Relaxed point defects in TaZr2Si2 (P4/mbm)

Each is one defect in a periodic cell, named by the atoms that it adds and removes. Nearby atoms may have rearranged, and its site needn't be the most stable one. Unless it was free, the lattice is the bulk crystal's, which may come from another functional.

One Zr vacancy (Si24Ta12Zr23), relaxed in r2SCAN:
59
Lattice="6.857 6.857 0 -6.857 6.857 0 0 0 11.2427" pbc="T T T"
Ta 0.001 0.005 0.005
Si 0.872 2.597 0.022
Ta -3.424 3.429 0.005
Si -0.831 4.301 0.022
Ta 0.003 6.864 0.005
Si 4.271 7.699 0.006
Si 0.858 9.425 0
Ta -3.421 10.289 0.005
Si -0.861 11.143 0
Si 2.509 5.937 0.097
Zr -1.197 2.232 1.874
Zr 4.633 5.647 1.874
Zr -2.223 5.662 1.874
Zr -4.623 8.063 1.874
Zr 2.218 8.062 1.874
Zr -1.205 9.081 1.874
Zr 1.207 11.492 1.874
Ta 0.001 0.005 3.743
Si 0.872 2.597 3.726
Ta -3.424 3.429 3.743
Si -0.831 4.301 3.726
Si 2.509 5.937 3.651
Ta 0.003 6.864 3.742
Si 4.271 7.699 3.742
Si 0.858 9.425 3.747
Ta -3.421 10.289 3.742
Si -0.861 11.143 3.747
Si -4.286 6 3.75
Si -2.567 7.718 3.754
Zr -1.194 2.234 5.604
Zr 1.209 4.638 5.625
Zr -2.227 5.649 5.616
Zr 4.623 5.661 5.608
Zr -4.637 8.059 5.616
Zr 2.232 8.052 5.608
Zr -1.202 9.083 5.634
Zr 1.202 11.488 5.615
Ta 0 0.001 7.495
Si 0.856 2.568 7.495
Ta -3.427 3.428 7.495
Si -0.86 4.284 7.495
Si -4.288 5.997 7.495
Si 2.575 6.004 7.495
Ta -0.002 6.862 7.495
Si -2.575 7.711 7.495
Si 4.294 7.722 7.495
Si 0.871 9.427 7.495
Ta -3.424 10.283 7.495
Si -0.859 11.156 7.495
Zr -1.194 2.234 9.386
Zr 1.209 4.638 9.365
Zr -2.227 5.649 9.374
Zr 4.623 5.661 9.382
Zr -4.637 8.059 9.374
Zr 2.232 8.052 9.382
Zr -1.202 9.083 9.356
Zr 1.202 11.488 9.375
Si -4.286 6 11.24
Si -2.567 7.718 11.237

One Ta vacancy (Si24Ta11Zr24), relaxed in r2SCAN:
59
Lattice="6.857 6.857 0 -6.857 6.857 0 0 0 11.2427" pbc="T T T"
Si 0.872 2.615 0
Ta -3.429 3.429 0
Ta 3.429 3.429 0
Si -0.845 4.291 0
Si -4.243 5.985 0
Si 2.566 6.012 0
Ta 0 6.857 0
Si -2.566 7.702 0
Si 4.243 7.729 0
Si 0.845 9.423 0
Si -0.872 11.1 0
Zr -1.193 2.225 1.866
Zr 1.208 4.641 1.868
Zr -2.216 5.649 1.868
Zr 4.632 5.664 1.866
Zr -4.632 8.05 1.866
Zr 2.216 8.065 1.868
Zr -1.208 9.073 1.868
Zr 1.193 11.489 1.866
Si 0.861 2.563 3.742
Ta -3.429 3.429 3.724
Ta 3.429 3.429 3.724
Si -0.86 4.28 3.741
Si -4.294 5.996 3.742
Si 2.577 5.997 3.741
Si -2.577 7.717 3.741
Si 4.294 7.718 3.742
Si 0.86 9.434 3.741
Si -0.861 11.151 3.742
Ta 0 0 3.847
Ta 0 6.857 3.75
Zr -1.206 2.232 5.621
Zr 1.204 4.631 5.621
Zr -2.226 5.653 5.621
Zr 4.625 5.651 5.621
Zr -4.625 8.063 5.621
Zr 2.226 8.061 5.621
Zr -1.204 9.083 5.621
Zr 1.206 11.482 5.621
Ta 0 0 7.396
Si 0.861 2.563 7.5
Ta -3.429 3.429 7.519
Ta 3.429 3.429 7.519
Si -0.86 4.28 7.501
Si -4.294 5.996 7.5
Si 2.577 5.997 7.501
Ta 0 6.857 7.492
Si -2.577 7.717 7.501
Si 4.294 7.718 7.5
Si 0.86 9.434 7.501
Si -0.861 11.151 7.5
Zr -1.193 2.225 9.376
Zr 1.208 4.641 9.375
Zr -2.216 5.649 9.375
Zr 4.632 5.664 9.376
Zr -4.632 8.05 9.376
Zr 2.216 8.065 9.375
Zr -1.208 9.073 9.375
Zr 1.193 11.489 9.376

One Si vacancy (Si23Ta12Zr24), relaxed in r2SCAN:
59
Lattice="6.857 6.857 0 -6.857 6.857 0 0 0 11.2427" pbc="T T T"
Si 0.866 2.581 0
Ta -3.43 3.433 0
Si -0.847 4.295 0
Si -4.287 5.998 0
Ta -6.852 6.856 0
Ta -0.024 6.85 0
Si -2.567 7.719 0
Si 4.26 7.688 0
Si 0.856 9.409 0
Ta -3.435 10.262 0
Si -0.876 11.142 0
Zr -1.197 2.231 1.854
Zr 1.203 4.631 1.859
Zr -2.227 5.656 1.864
Zr 4.64 5.662 1.868
Zr -4.63 8.058 1.864
Zr 2.233 8.069 1.868
Zr -1.202 9.083 1.87
Zr 1.201 11.486 1.869
Si 0.859 2.573 3.739
Ta 3.424 3.432 3.74
Si -0.855 4.287 3.739
Si -4.287 5.998 3.749
Si 2.574 6.002 3.715
Ta 0.004 6.853 3.74
Ta 6.85 6.852 3.731
Si -2.567 7.719 3.745
Si 4.294 7.722 3.742
Si 0.86 9.422 3.743
Ta 3.424 10.278 3.731
Si -0.863 11.146 3.743
Zr -1.199 2.229 5.621
Zr 1.207 4.635 5.621
Zr -2.221 5.659 5.621
Zr 4.629 5.661 5.621
Zr -4.627 8.065 5.621
Zr 2.233 8.057 5.621
Zr -1.202 9.084 5.621
Zr 1.201 11.487 5.621
Si 0.859 2.573 7.504
Ta 3.424 3.432 7.503
Si -0.855 4.287 7.504
Si -4.287 5.998 7.494
Si 2.574 6.002 7.527
Ta 0.004 6.853 7.503
Ta 6.85 6.852 7.512
Si -2.567 7.719 7.498
Si 4.294 7.722 7.501
Si 0.86 9.422 7.5
Ta 3.424 10.278 7.512
Si -0.863 11.146 7.5
Zr -1.197 2.231 9.389
Zr 1.203 4.631 9.384
Zr -2.227 5.656 9.379
Zr 4.64 5.662 9.374
Zr -4.63 8.058 9.379
Zr 2.233 8.069 9.374
Zr -1.202 9.083 9.372
Zr 1.201 11.486 9.374
